Relaxed structures: Hf4AlP

In Hf4AlP, every Al atom was replaced by Si, Zn or Ga. Each began in the structure of Hf4AlP, and the atoms and the lattice relaxed within its symmetry.

Hf4AlP (I422), relaxed in WC (GPAW):
{"group": "I422", "cell": {"a": 6.55, "c": 5.169}, "sites": [["Al", "2a", 0, 0, 0], ["Hf", "8j", 0.1554, 0.3446, 0.75], ["P", "2b", 0, 0, 0.5]]}

Hf4AlP (I422), relaxed in r2SCAN+D3(BJ) (our DFT code):
{"group": "I422", "cell": {"a": 6.557, "c": 5.162}, "sites": [["Al", "2a", 0, 0, 0], ["Hf", "8j", 0.1551, 0.3449, 0.75], ["P", "2b", 0, 0, 0.5]]}

Hf4SiP (I422), relaxed in PBEsol (our DFT code):
{"group": "I422", "cell": {"a": 6.404, "c": 5.165}, "sites": [["Hf", "8j", 0.1588, 0.3412, 0.75], ["P", "2b", 0, 0, 0.5], ["Si", "2a", 0, 0, 0]]}

Hf4SiP (I422), relaxed in WC (GPAW):
{"group": "I422", "cell": {"a": 6.422, "c": 5.182}, "sites": [["Hf", "8j", 0.1588, 0.3412, 0.75], ["P", "2b", 0, 0, 0.5], ["Si", "2a", 0, 0, 0]]}

Hf4SiP (I422), relaxed in r2SCAN+D3(BJ) (our DFT code):
{"group": "I422", "cell": {"a": 6.422, "c": 5.175}, "sites": [["Hf", "8j", 0.1586, 0.3414, 0.75], ["P", "2b", 0, 0, 0.5], ["Si", "2a", 0, 0, 0]]}

Hf4ZnP (I422), relaxed in PBEsol (our DFT code):
{"group": "I422", "cell": {"a": 6.431, "c": 5.22}, "sites": [["Hf", "8j", 0.1565, 0.3435, 0.75], ["P", "2b", 0, 0, 0.5], ["Zn", "2a", 0, 0, 0]]}

Hf4ZnP (I422), relaxed in WC (GPAW):
{"group": "I422", "cell": {"a": 6.449, "c": 5.229}, "sites": [["Hf", "8j", 0.1566, 0.3434, 0.75], ["P", "2b", 0, 0, 0.5], ["Zn", "2a", 0, 0, 0]]}

Hf4ZnP (I422), relaxed in r2SCAN+D3(BJ) (our DFT code):
{"group": "I422", "cell": {"a": 6.459, "c": 5.232}, "sites": [["Hf", "8j", 0.1559, 0.3441, 0.75], ["P", "2b", 0, 0, 0.5], ["Zn", "2a", 0, 0, 0]]}

Hf4GaP (I422), relaxed in PBEsol (our DFT code):
{"group": "I422", "cell": {"a": 6.476, "c": 5.182}, "sites": [["Ga", "2a", 0, 0, 0], ["Hf", "8j", 0.1566, 0.3434, 0.75], ["P", "2b", 0, 0, 0.5]]}

Hf4GaP (I422), relaxed in WC (GPAW):
{"group": "I422", "cell": {"a": 6.496, "c": 5.207}, "sites": [["Ga", "2a", 0, 0, 0], ["Hf", "8j", 0.1564, 0.3436, 0.75], ["P", "2b", 0, 0, 0.5]]}

Hf4GaP (I422), relaxed in r2SCAN+D3(BJ) (our DFT code):
{"group": "I422", "cell": {"a": 6.501, "c": 5.191}, "sites": [["Ga", "2a", 0, 0, 0], ["Hf", "8j", 0.1562, 0.3438, 0.75], ["P", "2b", 0, 0, 0.5]]}
